Relaxed crystal structures

BaZnSb (P-62m), relaxed in r2SCAN:
{"group": "P-62m", "cell": {"a": 8.138, "c": 4.941}, "sites": [["Ba", "3f", 0.4139, 0, 0], ["Zn", "3g", 0.7875, 0, 0.5], ["Sb", "1a", 0, 0, 0], ["Sb", "2d", "1/3", "2/3", 0.5]]}

BaZnPb (P63/mmc), relaxed in PBE:
{"group": "P6_3/mmc", "cell": {"a": 4.873, "c": 9.878}, "sites": [["Ba", "2a", 0, 0, 0], ["Zn", "2c", "1/3", "2/3", 0.25], ["Pb", "2d", "1/3", "2/3", 0.75]]}

BaZnSb (P4/nmm), relaxed in r2SCAN:
{"group": "P4/nmm", "origin": 2, "cell": {"a": 5.036, "c": 7.306}, "sites": [["Ba", "2c", 0.25, 0.25, 0.699], ["Zn", "2a", 0.75, 0.25, 0], ["Sb", "2c", 0.25, 0.25, 0.2031]]}

BaZnSn (P4/nmm), relaxed in r2SCAN:
{"group": "P4/nmm", "origin": 2, "cell": {"a": 4.865, "c": 7.751}, "sites": [["Ba", "2c", 0.25, 0.25, 0.6948], ["Zn", "2a", 0.75, 0.25, 0], ["Sn", "2c", 0.25, 0.25, 0.1964]]}

BaZnAs (Immm), relaxed in r2SCAN:
{"group": "Immm", "cell": {"a": 4.209, "b": 8.72, "c": 9.065}, "sites": [["Ba", "4g", 0, 0.2209, 0], ["Zn", "4i", 0, 0, 0.3599], ["As", "4j", 0.5, 0, 0.2183]]}

BaZnSb (Immm), relaxed in r2SCAN:
{"group": "Immm", "cell": {"a": 4.485, "b": 9.058, "c": 9.442}, "sites": [["Ba", "4g", 0, 0.228, 0], ["Zn", "4i", 0, 0, 0.3661], ["Sb", "4j", 0.5, 0, 0.2154]]}

BaHgZn (Pnma), relaxed in r2SCAN:
{"group": "Pnma", "cell": {"a": 8.189, "b": 5.062, "c": 8.213}, "sites": [["Ba", "4c", -0.0041, 0.25, 0.6997], ["Zn", "4c", 0.1787, 0.25, 0.0842], ["Hg", "4c", 0.3144, 0.25, 0.4114]]}

BaZnAs (I-4m2), relaxed in r2SCAN:
{"group": "I-4m2", "cell": {"a": 4.323, "c": 17.978}, "sites": [["Ba", "2b", 0, 0, 0.5], ["Ba", "2d", 0, 0.5, 0.75], ["Zn", "4e", 0, 0, 0.0754], ["As", "4f", 0, 0.5, 0.1455]]}
